Relaxed point defects in MgPSe3 (R-3)

Each is one defect in a periodic cell, named by the atoms that it adds and removes. Nearby atoms may have rearranged, and its site needn't be the most stable one. Unless it was free, the lattice is the bulk crystal's, which may come from another functional.

One P vacancy (Mg10P9Se30, charge +1), loosely relaxed in r2SCAN+rVV10:
49
Lattice="0 -7.3828 -6.7447 9.5905 -5.5371 0 -3.1968 -9.2285 6.7447" pbc="T T T"
Se 7.428 -12.978 -5.1
Se 4.209 -11.05 -5.124
Se 1.045 -9.191 -5.111
P 6.345 -14.782 -4.466
P 3.161 -9.222 -4.504
Mg 3.185 -12.884 -3.356
Mg 6.365 -11.075 -3.412
Mg -0.007 -11.036 -3.414
Mg -0.031 -7.388 -3.372
Mg 6.318 -7.399 -3.394
P 3.16 -9.217 -2.285
P -0.036 -3.734 -2.253
P 6.341 -14.72 -2.246
Se -1.104 -12.928 -1.756
Se 2.012 -14.79 -1.749
Se 5.314 -12.878 -1.654
Se 8.493 -11.101 -1.673
Se 2.089 -11.035 -1.671
Se 5.272 -9.232 -1.691
Se 2.114 -7.386 -1.676
Se 5.309 -5.517 -1.672
Se 2.084 -3.711 -1.67
Se 5.183 -16.475 -1.576
Se -1.139 -9.246 -1.639
Se 8.432 -7.5 -1.574
Se 4.24 -18.444 1.647
Se 1.018 -16.623 1.621
Se 4.261 -14.751 1.65
Se -2.177 -14.727 1.631
Se 1.089 -12.886 1.634
Se 1.037 -9.291 1.576
Se 1.126 -5.481 1.602
Se -2.169 -11.078 1.702
Se 4.318 -11.129 1.652
Se 7.385 -9.267 1.718
Se 4.242 -7.356 1.658
Se -0.219 -7.358 2.008
P 6.344 -18.459 2.27
P 3.197 -12.922 2.256
Mg -0.033 -14.765 3.336
Mg 3.149 -9.234 3.29
Mg -0.016 -11.102 3.381
Mg 6.187 -14.966 3.503
Mg 6.183 -10.892 3.569
P -0.079 -7.379 4.394
P 3.17 -12.922 4.47
Se 5.308 -12.948 5.046
Se -1.135 -9.2 4.985
Se 2.143 -11.079 5.076

One P vacancy (Mg10P9Se30, charge +3), loosely relaxed in r2SCAN+rVV10:
49
Lattice="0 -7.3828 -6.7447 9.5905 -5.5371 0 -3.1968 -9.2285 6.7447" pbc="T T T"
Se 7.387 -13.032 -5.164
Se 4.185 -11.12 -5.164
Se 0.986 -9.375 -5.038
P 3.126 -9.303 -4.534
P 6.386 -14.829 -4.407
Mg 3.224 -12.987 -3.46
Mg 6.369 -11.121 -3.474
Mg -0.133 -7.368 -3.503
Mg 6.334 -7.405 -3.386
Mg -0.126 -10.848 -3.037
P 3.283 -9.391 -2.325
P 6.327 -14.706 -2.197
P -0.086 -3.762 -2.242
Se 1.995 -14.793 -1.873
Se 2.193 -7.425 -1.901
Se 5.24 -12.885 -1.686
Se 8.448 -11.143 -1.727
Se 5.338 -9.288 -1.675
Se 5.246 -5.501 -1.71
Se 2.128 -11.099 -1.612
Se 2.028 -3.871 -1.586
Se -1.056 -12.897 -1.506
Se -1.184 -9.046 -1.491
Se 8.427 -7.519 -1.536
Se 5.297 -16.501 -1.445
Se 1.44 -8.084 0.275
Se 0.88 -5.956 1.242
Se 4.273 -18.427 1.628
Se 0.982 -16.682 1.642
Se -2.148 -14.735 1.639
Se 1.12 -12.644 1.642
Se 4.211 -14.741 1.662
Se 4.405 -11.109 1.735
Se 4.28 -7.534 1.669
Se -2.123 -11.055 1.794
Se 7.477 -9.315 1.855
Se -0.723 -7.44 2.229
P 6.366 -18.458 2.284
P 3.231 -12.874 2.287
Mg 0.071 -14.554 3.146
Mg 6.137 -14.958 3.534
Mg 3.389 -9.317 3.485
Mg -0.098 -11.225 3.644
Mg 6.306 -10.961 3.689
P -0.137 -7.336 4.428
P 3.166 -12.914 4.498
Se 5.28 -12.979 5.141
Se 2.141 -11.05 5.106
Se -1.176 -9.171 5.06

One P vacancy (Mg10P9Se30, charge -1), loosely relaxed in r2SCAN+rVV10:
49
Lattice="0 -7.3828 -6.7447 9.5905 -5.5371 0 -3.1968 -9.2285 6.7447" pbc="T T T"
Se 4.224 -11.114 -5.192
Se 7.559 -12.988 -5.122
Se 1.062 -9.316 -5.078
P 3.205 -9.275 -4.57
Mg 3.09 -13.047 -3.502
Mg 6.399 -11.112 -3.485
Mg 0.029 -7.39 -3.395
Mg 6.348 -7.365 -3.362
Mg -0.084 -11.005 -3.186
P 3.21 -9.279 -2.37
P 6.364 -14.732 -2.315
P -0.017 -3.689 -2.261
Se 1.773 -14.812 -1.923
Se 5.276 -12.907 -1.78
Se 2.153 -11.132 -1.766
Se 2.17 -7.453 -1.758
Se 5.178 -16.469 -1.676
Se 8.53 -11.074 -1.704
Se 5.316 -9.286 -1.746
Se 5.265 -5.466 -1.68
Se 2.104 -3.67 -1.697
Se -1.145 -9.147 -1.575
Se 8.449 -7.454 -1.609
Se -1.084 -12.846 -1.438
Se 1.403 -6.542 1.34
Se 1.225 -8.983 1.482
Se 1.053 -16.633 1.618
Se -2.129 -14.685 1.637
Se 4.343 -7.303 1.553
Se 4.289 -18.391 1.655
Se 4.262 -14.725 1.734
Se 1.134 -12.741 1.677
Se 4.457 -11.144 1.716
Se -2.156 -10.99 1.713
Se 7.541 -9.336 1.768
P 6.475 -7.438 2.215
P 6.399 -18.396 2.272
P 3.245 -12.863 2.31
Se -1.682 -7.32 2.423
Mg 3.178 -9.18 3.157
Mg 0.003 -14.702 3.305
Mg 0.021 -10.818 3.374
Mg 6.356 -14.75 3.544
Mg 6.383 -11.037 3.641
P -0.441 -7.351 4.332
P 3.16 -12.854 4.524
Se 2.151 -10.979 5.076
Se 5.227 -12.932 5.238
Se -1.157 -9.231 5.265

One P vacancy (Mg10P9Se30, charge -3), relaxed in r2SCAN+rVV10:
49
Lattice="0 -7.3828 -6.7447 9.5905 -5.5371 0 -3.1968 -9.2285 6.7447" pbc="T T T"
Se 7.47 -12.927 -5.085
Se 4.236 -11.053 -5.04
Se 1.088 -9.206 -5.042
P 3.192 -9.223 -4.435
Mg -0.014 -11.184 -3.375
Mg 6.387 -11.098 -3.371
Mg 3.203 -5.528 -3.358
Mg 3.093 -12.973 -3.342
Mg -0.01 -7.39 -3.344
Mg 6.392 -7.355 -3.331
P 6.389 -14.774 -2.317
P 0.002 -3.693 -2.267
P 3.182 -9.227 -2.216
Se 1.969 -14.78 -1.896
Se -0.97 -13.059 -1.875
Se 5.319 -16.578 -1.708
Se 5.346 -12.941 -1.687
Se 8.525 -11.057 -1.652
Se -1.092 -9.236 -1.694
Se 5.319 -9.236 -1.659
Se 8.544 -7.402 -1.662
Se 2.106 -3.712 -1.659
Se 2.125 -11.025 -1.592
Se 2.142 -7.378 -1.625
Se 5.316 -5.522 -1.618
Se -2.133 -11.123 1.631
Se 7.443 -9.205 1.603
Se 4.274 -7.344 1.611
Se 4.266 -18.446 1.705
Se 1.059 -16.624 1.693
Se -2.145 -14.768 1.669
Se 4.245 -14.741 1.731
Se 1.086 -12.908 1.737
Se 4.268 -11.108 1.743
Se 7.616 -12.909 1.932
Se 0.96 -9.089 1.92
Se 0.994 -5.673 1.901
P 6.378 -7.393 2.205
P 6.403 -18.458 2.258
P 3.196 -12.91 2.356
Mg 6.494 -14.715 3.385
Mg 6.482 -11.121 3.418
Mg 0.004 -10.962 3.418
Mg 3.102 -9.182 3.363
P -0.01 -7.383 3.393
P 3.207 -12.901 4.579
Se -0.996 -9.086 4.887
Se 5.311 -12.962 5.17
Se 2.135 -11.093 5.18

One P vacancy (Mg10P9Se30, charge -5), relaxed in r2SCAN+rVV10:
49
Lattice="0 -7.3828 -6.7447 9.5905 -5.5371 0 -3.1968 -9.2285 6.7447" pbc="T T T"
Se 7.473 -12.913 -5.084
Se 4.265 -11.037 -5.013
Se 1.083 -9.19 -4.997
P 3.188 -9.227 -4.411
Mg 6.397 -11.1 -3.351
Mg 3.023 -13.016 -3.342
Mg -0.006 -11.273 -3.338
Mg -0.015 -7.387 -3.329
Mg 6.387 -7.357 -3.332
Mg 3.204 -5.533 -3.349
P 6.384 -14.781 -2.332
P 0.007 -3.687 -2.281
P 3.18 -9.236 -2.192
Se 5.32 -16.591 -1.764
Se 2.088 -14.765 -1.765
Se -1.045 -12.957 -1.743
Se 5.347 -12.938 -1.713
Se 8.53 -11.056 -1.654
Se -1.096 -9.227 -1.712
Se 8.526 -7.41 -1.679
Se 2.113 -3.711 -1.699
Se 2.153 -11.044 -1.568
Se 5.329 -9.224 -1.649
Se 2.143 -7.372 -1.613
Se 5.313 -5.536 -1.608
Se -2.161 -11.106 1.606
Se 7.484 -9.192 1.594
Se 4.271 -7.325 1.602
Se 4.254 -18.463 1.707
Se 1.059 -16.621 1.716
Se -2.15 -14.777 1.677
Se 4.228 -14.757 1.755
Se 1.086 -12.938 1.754
Se 7.485 -12.932 1.798
Se 4.259 -11.102 1.794
Se 1.032 -9.195 1.774
Se 1.072 -5.526 1.779
P 6.404 -18.446 2.244
P 6.38 -7.396 2.19
P 3.197 -12.91 2.37
Mg 6.547 -14.67 3.37
Mg 6.565 -11.172 3.398
Mg 0.008 -10.885 3.359
Mg 3.02 -9.124 3.366
P -0.009 -7.386 3.392
P 3.204 -12.901 4.593
Se -1.056 -9.208 4.963
Se 5.315 -12.961 5.174
Se 2.108 -11.099 5.183

One P vacancy (Mg10P9Se30, charge +2, atomic moments summing to 0.6 μB), loosely relaxed in r2SCAN+rVV10:
49
Lattice="0 -7.3828 -6.7447 9.5905 -5.5371 0 -3.1968 -9.2285 6.7447" pbc="T T T"
Se 7.366 -13.022 -5.165
Se 4.213 -11.121 -5.194
Se 1.024 -9.329 -5.067
P 3.164 -9.31 -4.549
Mg 3.101 -12.97 -3.483
Mg 6.364 -11.142 -3.457
Mg -0.123 -7.407 -3.484
Mg 6.342 -7.414 -3.384
Mg -0.081 -10.984 -3.15
P 3.279 -9.4 -2.344
P 6.308 -14.713 -2.239
P -0.065 -3.789 -2.232
Se 2.198 -7.463 -1.889
Se 2 -14.813 -1.793
Se 5.212 -12.898 -1.712
Se 8.476 -11.17 -1.705
Se 5.346 -9.295 -1.701
Se 5.262 -5.505 -1.707
Se 2.15 -11.111 -1.62
Se -1.175 -9.1 -1.57
Se 2.05 -3.883 -1.59
Se 5.29 -16.517 -1.48
Se -1.077 -12.929 -1.494
Se 8.438 -7.542 -1.54
Se 1.331 -8.008 0.27
Se 4.281 -18.448 1.644
Se 1.019 -16.681 1.632
Se -2.157 -14.757 1.645
Se 4.173 -7.506 1.644
Se 4.236 -14.749 1.673
Se 1.119 -12.692 1.651
Se 4.403 -11.119 1.723
Se 0.778 -5.454 1.664
Se -2.11 -11.075 1.789
Se 7.443 -9.29 1.801
Se -0.549 -7.351 2.225
P 6.374 -18.476 2.293
P 3.235 -12.886 2.284
P 6.325 -7.441 2.303
Mg 0.06 -14.61 3.174
Mg 6.175 -14.964 3.543
Mg 3.358 -9.29 3.452
Mg -0.094 -11.245 3.635
Mg 6.326 -10.959 3.648
P 3.175 -12.914 4.494
P -0.129 -7.367 4.456
Se 5.293 -12.976 5.122
Se 2.148 -11.048 5.093
Se -1.167 -9.215 5.07

One P vacancy (Mg10P9Se30, charge -2, atomic moments summing to 0.6 μB), relaxed in r2SCAN+rVV10:
49
Lattice="0 -7.3828 -6.7447 9.5905 -5.5371 0 -3.1968 -9.2285 6.7447" pbc="T T T"
Se 7.462 -12.931 -5.079
Se 1.081 -9.212 -5.051
Se 4.232 -11.059 -5.047
P 3.185 -9.229 -4.435
Mg -0.018 -11.139 -3.364
Mg 6.39 -11.089 -3.369
Mg 3.196 -5.529 -3.357
Mg 3.14 -12.936 -3.334
Mg -0.006 -7.387 -3.344
Mg 6.392 -7.366 -3.333
P 6.386 -14.772 -2.299
P 0.005 -3.69 -2.267
P 3.181 -9.229 -2.216
Se 1.932 -14.779 -1.902
Se -0.958 -13.082 -1.881
Se 5.319 -16.58 -1.69
Se 5.341 -12.939 -1.672
Se -1.095 -9.237 -1.68
Se 5.313 -9.24 -1.653
Se 8.55 -7.397 -1.655
Se 2.109 -3.705 -1.651
Se 8.532 -11.053 -1.648
Se 2.119 -11.031 -1.588
Se 2.14 -7.385 -1.622
Se 5.32 -5.522 -1.624
Se -2.128 -11.114 1.629
Se 7.439 -9.208 1.62
Se 4.267 -7.345 1.629
Se 4.274 -18.442 1.696
Se 1.051 -16.631 1.692
Se -2.145 -14.763 1.662
Se 4.246 -14.745 1.713
Se 1.09 -12.909 1.722
Se 4.267 -11.105 1.731
Se 7.652 -12.906 1.941
Se 0.952 -9.065 1.922
Se 0.967 -5.707 1.923
P 6.375 -7.389 2.222
P 6.406 -18.456 2.259
P 3.199 -12.914 2.34
Mg 6.444 -14.747 3.376
Mg 6.452 -11.097 3.418
Mg 0.011 -11.007 3.405
Mg 3.134 -9.202 3.365
P -0.003 -7.382 3.391
P 3.211 -12.91 4.563
Se -0.973 -9.056 4.862
Se 5.319 -12.953 5.156
Se 2.146 -11.09 5.163

One P vacancy (Mg10P9Se30, charge -4, atomic moments summing to 0.6 μB), relaxed in r2SCAN+rVV10:
49
Lattice="0 -7.3828 -6.7447 9.5905 -5.5371 0 -3.1968 -9.2285 6.7447" pbc="T T T"
Se 7.47 -12.921 -5.079
Se 4.249 -11.046 -5.02
Se 1.085 -9.2 -5.016
P 3.189 -9.225 -4.419
Mg 6.393 -11.098 -3.357
Mg 3.202 -5.528 -3.355
Mg 3.054 -12.994 -3.338
Mg -0.009 -11.228 -3.349
Mg -0.012 -7.389 -3.335
Mg 6.39 -7.357 -3.335
P 6.386 -14.778 -2.32
P 0.004 -3.689 -2.277
P 3.181 -9.232 -2.199
Se 2.025 -14.772 -1.828
Se -1.007 -13.012 -1.811
Se 5.32 -16.587 -1.737
Se 5.344 -12.939 -1.697
Se 8.53 -11.055 -1.65
Se -1.094 -9.232 -1.699
Se 5.324 -9.229 -1.652
Se 8.537 -7.404 -1.677
Se 2.108 -3.71 -1.681
Se 2.139 -11.032 -1.571
Se 2.143 -7.374 -1.619
Se 5.315 -5.529 -1.617
Se -2.15 -11.119 1.612
Se 7.465 -9.2 1.603
Se 4.276 -7.333 1.612
Se 4.26 -18.456 1.702
Se 1.056 -16.624 1.704
Se -2.148 -14.775 1.669
Se 4.239 -14.749 1.74
Se 1.086 -12.919 1.741
Se 4.26 -11.103 1.768
Se 1 -9.136 1.84
Se 1.025 -5.604 1.843
Se 7.559 -12.912 1.857
P 6.402 -18.456 2.248
P 6.381 -7.396 2.202
P 3.197 -12.911 2.36
Mg 6.528 -14.687 3.371
Mg 6.524 -11.148 3.405
Mg 0.005 -10.919 3.381
Mg 3.061 -9.151 3.368
P -0.005 -7.385 3.389
P 3.205 -12.901 4.583
Se -1.028 -9.155 4.93
Se 5.312 -12.962 5.169
Se 2.121 -11.096 5.177

One Se vacancy (Mg10P10Se29, charge +2), relaxed in r2SCAN+rVV10:
49
Lattice="0 -7.3828 -6.7447 9.5905 -5.5371 0 -3.1968 -9.2285 6.7447" pbc="T T T"
Se 4.198 -11.093 -5.146
Se 1.091 -9.266 -5.128
Se 7.478 -12.907 -4.992
P 6.39 -14.76 -4.458
P 3.195 -9.247 -4.502
Mg 3.167 -12.949 -3.357
Mg 6.171 -11.16 -3.445
Mg -0.016 -11.115 -3.38
Mg 0.048 -7.611 -3.417
Mg 6.326 -7.354 -3.342
P 3.186 -9.258 -2.278
P 6.385 -14.777 -2.242
P 0.262 -3.269 -2.213
Se 2.093 -14.816 -1.691
Se -1.072 -12.972 -1.673
Se 2.12 -11.066 -1.659
Se 5.309 -9.268 -1.676
Se 2.15 -7.404 -1.682
Se 5.319 -16.612 -1.649
Se 5.346 -12.935 -1.62
Se -1.084 -9.247 -1.634
Se 5.322 -5.532 -1.606
Se 8.546 -7.304 -1.475
Se 2.235 -3.666 -1.533
Se 1.061 -16.66 1.623
Se 7.49 -12.829 1.554
Se -2.147 -11.113 1.616
Se 1.096 -9.176 1.553
Se 7.447 -9.188 1.64
Se 1.062 -5.539 1.619
Se 4.22 -14.788 1.666
Se 1.073 -12.94 1.66
Se 4.249 -11.121 1.658
Se 4.293 -7.347 1.651
Se -2.168 -14.758 1.833
Se 4.282 -18.465 1.858
P 0.006 -7.371 2.188
P 3.187 -12.94 2.271
P 6.403 -18.44 2.357
Mg 6.422 -14.626 3.203
Mg 0.1 -10.978 3.227
Mg 0.069 -14.813 3.349
Mg 3.209 -9.215 3.327
Mg 6.398 -11.057 3.359
P -0.004 -7.387 4.406
P 3.185 -12.943 4.49
Se -1.084 -9.224 4.974
Se 5.304 -12.975 5.095
Se 2.119 -11.114 5.097

One Se vacancy (Mg10P10Se29, charge -2), loosely relaxed in r2SCAN+rVV10:
49
Lattice="0 -7.3828 -6.7447 9.5905 -5.5371 0 -3.1968 -9.2285 6.7447" pbc="T T T"
Se 7.472 -12.924 -5.122
Se 4.148 -10.999 -5.005
Se 1.191 -9.281 -4.99
P 3.221 -9.197 -4.061
Mg 6.311 -11.078 -3.596
Mg 0.052 -7.441 -3.58
Mg 3.184 -12.872 -3.339
Mg 0.063 -11.047 -3.313
Mg 3.077 -5.553 -3.264
Mg 6.435 -7.483 -3.232
P 6.4 -14.762 -2.291
P -0.065 -3.804 -2.225
P 3.251 -9.178 -1.77
Se 2.122 -3.571 -1.751
Se 5.334 -16.609 -1.722
Se 2.119 -14.812 -1.712
Se -1.073 -12.948 -1.695
Se 5.378 -12.925 -1.704
Se 5.752 -9.507 -1.74
Se -1.083 -9.161 -1.708
Se 8.644 -7.325 -1.73
Se 1.69 -7.13 -1.736
Se 2.096 -11.165 -1.631
Se 5.321 -5.504 -1.62
Se 4.319 -18.405 1.591
Se 4.223 -14.77 1.648
Se -2.142 -14.689 1.566
Se 7.48 -12.898 1.621
Se -2.13 -11.083 1.609
Se 4.251 -11.117 1.628
Se 1.062 -9.204 1.608
Se 4.291 -7.361 1.621
Se 1.045 -5.54 1.635
Se 1.064 -12.944 1.666
Se 7.508 -9.192 1.65
Se 1.062 -16.642 1.881
P 3.172 -12.947 2.246
P 0.008 -7.37 2.223
P 6.403 -7.39 2.239
P 6.401 -18.437 2.311
Mg 6.411 -14.794 3.301
Mg -0.026 -11.066 3.313
Mg 6.396 -11.075 3.328
Mg 3.2 -9.244 3.31
P 0.001 -7.382 4.441
P 3.183 -12.938 4.465
Se 5.313 -12.932 5.024
Se 2.147 -11.083 5.046
Se -1.05 -9.206 5.041

One Se vacancy (Mg10P10Se29, charge -4), loosely relaxed in r2SCAN+rVV10:
49
Lattice="0 -7.3828 -6.7447 9.5905 -5.5371 0 -3.1968 -9.2285 6.7447" pbc="T T T"
Se 7.716 -12.537 -4.972
Se 4.189 -10.973 -5.005
Se 1.201 -9.24 -4.973
P 3.217 -9.22 -4.04
Mg 6.346 -11.05 -3.543
Mg 0.064 -7.414 -3.501
Mg 3.207 -12.957 -3.432
Mg -0.005 -11.066 -3.392
Mg 6.444 -7.454 -3.166
Mg 3.103 -5.539 -3.157
P 6.408 -14.754 -2.795
P -0.079 -3.789 -2.177
Se 5.378 -16.548 -1.905
Se 5.374 -13.01 -1.898
Se -1.159 -9.212 -1.879
Se 2.091 -14.838 -1.66
Se -1.09 -12.972 -1.671
Se 2.054 -11.242 -1.717
Se 5.742 -9.462 -1.705
P 3.212 -9.24 -1.741
Se 1.74 -7.145 -1.676
Se 2.106 -3.567 -1.655
Se 8.646 -7.307 -1.647
Se 5.358 -5.48 -1.537
Se 4.354 -18.23 1.613
Se -1.999 -14.58 1.635
Se 4.213 -11.133 1.604
Se 7.579 -9.435 1.64
Se 4.029 -7.479 1.641
P 6.402 -7.398 1.636
Se 1.012 -5.613 1.646
Se 4.206 -14.79 1.711
Se 7.449 -12.989 1.655
Se -2.104 -11.039 1.699
Se 0.98 -9.284 1.66
Se 1.043 -12.98 1.755
Se 1.062 -16.629 1.961
P 3.173 -12.941 2.278
P -0.026 -7.423 2.267
P 6.423 -18.395 2.355
Mg 6.402 -11.052 3.274
Mg 3.194 -9.241 3.313
Mg 6.402 -14.79 3.368
Mg -0.042 -11.08 3.402
P 3.205 -12.916 4.498
P -0.014 -7.397 4.491
Se 5.336 -12.876 5.028
Se 2.16 -11.066 5.074
Se -1.07 -9.214 5.115

One Se vacancy (Mg10P10Se29, charge +1, atomic moments summing to 0.6 μB), loosely relaxed in r2SCAN+rVV10:
49
Lattice="0 -7.3828 -6.7447 9.5905 -5.5371 0 -3.1968 -9.2285 6.7447" pbc="T T T"
Se 4.196 -11.08 -5.152
Se 1.102 -9.267 -5.139
Se 7.483 -12.899 -5.021
P 6.401 -14.751 -4.479
P 3.204 -9.232 -4.501
Mg 6.201 -11.108 -3.481
Mg 0.077 -7.562 -3.456
Mg 3.177 -12.93 -3.366
Mg -0.006 -11.1 -3.386
Mg 6.391 -7.355 -3.323
P 6.403 -14.752 -2.265
P 3.19 -9.249 -2.278
P 0.065 -3.6 -2.127
Se 5.335 -16.579 -1.665
Se 2.107 -14.799 -1.692
Se -1.061 -12.952 -1.669
Se 5.374 -12.902 -1.652
Se 2.123 -11.065 -1.668
Se 5.31 -9.258 -1.67
Se -1.066 -9.205 -1.661
Se 2.153 -7.403 -1.668
Se 8.557 -7.312 -1.578
Se 5.338 -5.508 -1.631
Se 2.201 -3.673 -1.62
Se 1.08 -12.916 1.65
Se 7.474 -12.874 1.609
Se 1.065 -9.205 1.607
Se 7.458 -9.188 1.637
Se 4.295 -7.336 1.647
Se 1.053 -5.557 1.623
Se 1.073 -16.642 1.652
Se 4.236 -14.766 1.651
Se -2.155 -11.134 1.658
Se 4.26 -11.107 1.651
Se 4.277 -18.455 1.799
Se -2.159 -14.754 1.784
P -0.005 -7.385 2.22
P 3.191 -12.929 2.26
P 6.392 -18.454 2.413
Mg 6.411 -14.728 3.279
Mg 0.02 -11.037 3.306
Mg 3.206 -9.222 3.325
Mg 0.036 -14.765 3.372
Mg 6.398 -11.061 3.363
P -0.003 -7.386 4.437
P 3.197 -12.919 4.48
Se -1.077 -9.214 5.041
Se 5.314 -12.936 5.076
Se 2.143 -11.085 5.085

One Se vacancy (Mg10P10Se29, charge -3, atomic moments summing to 0.6 μB), loosely relaxed in r2SCAN+rVV10:
49
Lattice="0 -7.3828 -6.7447 9.5905 -5.5371 0 -3.1968 -9.2285 6.7447" pbc="T T T"
Se 7.601 -12.712 -5.047
Se 4.169 -10.991 -4.992
Se 1.193 -9.264 -4.968
P 3.218 -9.212 -4.043
Mg 6.33 -11.065 -3.56
Mg 0.052 -7.426 -3.533
Mg 3.198 -12.916 -3.363
Mg 0.03 -11.057 -3.33
Mg 6.436 -7.466 -3.209
Mg 3.087 -5.542 -3.217
P 6.405 -14.76 -2.551
P -0.071 -3.791 -2.209
Se 5.359 -16.576 -1.814
Se 5.383 -12.973 -1.791
Se -1.126 -9.188 -1.781
Se 2.102 -14.834 -1.676
Se -1.08 -12.97 -1.674
Se 2.081 -11.204 -1.659
Se 5.744 -9.477 -1.718
P 3.238 -9.206 -1.748
Se 8.64 -7.312 -1.7
Se 1.714 -7.127 -1.708
Se 2.114 -3.56 -1.712
Se 5.339 -5.494 -1.585
Se 4.333 -18.327 1.602
Se -2.078 -14.645 1.599
Se 7.466 -12.942 1.636
Se -2.124 -11.065 1.637
Se 4.235 -11.125 1.61
Se 1.023 -9.242 1.629
Se 4.124 -7.395 1.648
Se 4.214 -14.78 1.668
Se 1.057 -12.958 1.701
Se 7.574 -9.336 1.667
Se 1.032 -5.575 1.658
Se 1.055 -16.639 1.919
P 6.409 -7.386 1.931
P -0.009 -7.397 2.248
P 6.411 -18.42 2.326
P 3.175 -12.945 2.253
Mg 6.407 -14.793 3.321
Mg -0.037 -11.07 3.341
Mg 6.404 -11.059 3.3
Mg 3.203 -9.234 3.303
P 3.195 -12.929 4.473
P -0.006 -7.396 4.47
Se 5.326 -12.907 5.016
Se 2.152 -11.077 5.046
Se -1.064 -9.219 5.067

One interstitial Mg atom (Mg11P10Se30, charge +2), relaxed in r2SCAN+rVV10:
51
Lattice="0 -7.3828 -6.7447 9.5905 -5.5371 0 -3.1968 -9.2285 6.7447" pbc="T T T"
Se 4.294 -11.037 -5.117
Se 1.095 -9.195 -5.079
Se 7.461 -12.945 -5.028
P 3.195 -9.259 -4.472
P 6.394 -14.775 -4.449
Mg 3.23 -12.872 -3.409
Mg 0 -11.078 -3.375
Mg 6.364 -11.13 -3.288
Mg 0 -7.384 -3.319
Mg 3.164 -5.486 -3.306
Mg 6.378 -7.386 -3.167
P 6.399 -14.744 -2.224
P 3.2 -9.222 -2.248
P -0.019 -3.676 -2.242
Se 5.33 -16.642 -1.697
Se 2.165 -14.763 -1.702
Se 2.132 -11.052 -1.673
Se 2.101 -3.662 -1.66
Se -1.032 -12.957 -1.619
Se 5.302 -12.964 -1.581
Se 8.531 -11.044 -1.629
Se -1.091 -9.266 -1.613
Se 5.3 -9.277 -1.608
Se 2.151 -7.39 -1.638
Se 8.55 -7.383 -1.593
Se 5.311 -5.471 -1.579
Mg 3.192 -16.617 0.023
Se -2.186 -11.065 1.633
Se 4.286 -11.149 1.622
Se 1.044 -9.233 1.632
Se 4.233 -18.47 1.745
Se 1.063 -16.586 1.743
Se -2.16 -14.736 1.667
Se 7.494 -12.951 1.703
Se 1.067 -12.932 1.662
Se 7.442 -9.222 1.682
Se 4.296 -7.338 1.652
Se 1.064 -5.57 1.676
Se 4.276 -14.778 1.756
P 6.408 -18.44 2.276
P 3.163 -12.907 2.275
P 0.023 -7.403 2.285
Mg 3.217 -9.231 3.208
Mg -0.06 -11.052 3.319
Mg 6.432 -11.126 3.351
Mg 6.459 -14.793 3.462
P 3.232 -12.94 4.508
P -0.009 -7.406 4.512
Se 2.122 -11.067 5.028
Se 5.328 -12.914 5.12
Se -1.006 -9.245 5.15

One interstitial Mg atom (Mg11P10Se30, charge +1, atomic moments summing to 0.6 μB), relaxed in r2SCAN+rVV10:
51
Lattice="0 -7.3828 -6.7447 9.5905 -5.5371 0 -3.1968 -9.2285 6.7447" pbc="T T T"
Se 4.3 -11.031 -5.112
Se 1.095 -9.205 -5.08
Se 7.443 -12.948 -5.022
P 3.201 -9.243 -4.478
P 6.384 -14.784 -4.445
Mg 3.221 -12.872 -3.42
Mg 0.002 -11.075 -3.379
Mg 6.373 -11.127 -3.281
Mg 0 -7.386 -3.322
Mg 6.423 -7.354 -3.254
Mg 3.205 -5.475 -3.291
P 3.209 -9.215 -2.255
P 6.393 -14.757 -2.222
P -0.003 -3.685 -2.234
Se 5.342 -16.658 -1.702
Se 2.131 -14.691 -1.693
Se 2.149 -11.051 -1.679
Se 5.295 -12.97 -1.589
Se -1.058 -12.92 -1.649
Se 8.537 -11.053 -1.623
Se -1.091 -9.257 -1.621
Se 5.314 -9.245 -1.637
Se 2.147 -7.397 -1.639
Se 8.557 -7.387 -1.614
Se 5.345 -5.488 -1.613
Se 2.108 -3.684 -1.622
Mg 3.199 -16.614 0.022
Se 4.363 -14.932 1.587
Se 4.267 -18.536 1.736
Se 1.054 -16.57 1.747
Se -2.133 -14.771 1.692
Se 1.071 -12.895 1.719
Se 7.486 -12.933 1.667
Se -2.098 -11.128 1.664
Se 4.25 -11.13 1.657
Se 1.037 -9.231 1.658
Se 7.446 -9.219 1.682
Se 4.279 -7.37 1.68
Se 1.056 -5.564 1.668
P 6.434 -18.473 2.286
P 3.196 -12.957 2.306
P 0.006 -7.396 2.278
Mg 6.389 -11.142 3.336
Mg 3.171 -9.262 3.297
Mg 6.409 -14.805 3.362
Mg -0.011 -11.041 3.428
P 3.201 -12.889 4.481
P -0.036 -7.374 4.502
Se 5.325 -12.95 5.07
Se -1.094 -9.181 5.126
Se 2.036 -10.913 5.201

One interstitial P atom (Mg10P11Se30, charge +1), loosely relaxed in r2SCAN+rVV10:
51
Lattice="0 -7.3828 -6.7447 9.5905 -5.5371 0 -3.1968 -9.2285 6.7447" pbc="T T T"
Se 4.258 -10.958 -5.167
Se 7.435 -12.888 -5.119
Se 1.073 -9.108 -5.122
P 6.398 -14.725 -4.518
P 3.188 -9.141 -4.532
Mg 3.222 -12.918 -3.56
Mg -0.036 -10.966 -3.433
Mg 6.369 -11.03 -3.397
Mg -0.03 -7.29 -3.405
Mg 6.377 -7.326 -3.317
Mg 3.126 -5.56 -3.205
P 6.369 -14.686 -2.301
P 3.21 -9.176 -2.324
P -0.012 -14.645 -2.243
P -0.062 -3.657 -2.184
Se 2.185 -11.076 -1.883
Se 2.119 -14.624 -1.686
Se 5.269 -12.883 -1.716
Se 5.295 -9.202 -1.668
Se -1.106 -9.107 -1.735
Se 5.407 -16.527 -1.574
Se -1.066 -12.828 -1.617
Se 8.473 -11.036 -1.639
Se 2.085 -7.43 -1.608
Se 8.496 -7.357 -1.567
Se 5.323 -5.474 -1.57
Se 2.046 -3.703 -1.539
Se 0.845 -10.422 0.658
Se 4.295 -7.403 1.621
Se 0.99 -5.472 1.604
Se 4.255 -18.382 1.698
Se 1.047 -16.511 1.699
Se -2.129 -14.658 1.707
Se 4.253 -14.703 1.715
Se 7.384 -12.896 1.698
Se 4.239 -11.055 1.735
Se 7.43 -9.191 1.654
Se 1.054 -13.019 1.792
Se -2.186 -11.026 1.794
P 1.351 -8.845 1.904
P 6.351 -18.408 2.347
P -0.114 -7.235 2.293
P 3.215 -12.889 2.352
Mg 6.38 -11.025 3.439
Mg 6.352 -14.716 3.49
Mg -0.091 -11.135 3.548
Mg 3.341 -9.189 3.557
P 3.176 -12.873 4.566
Se 2.099 -11.026 5.12
Se -1.047 -9.109 5.117
Se 5.286 -12.855 5.179
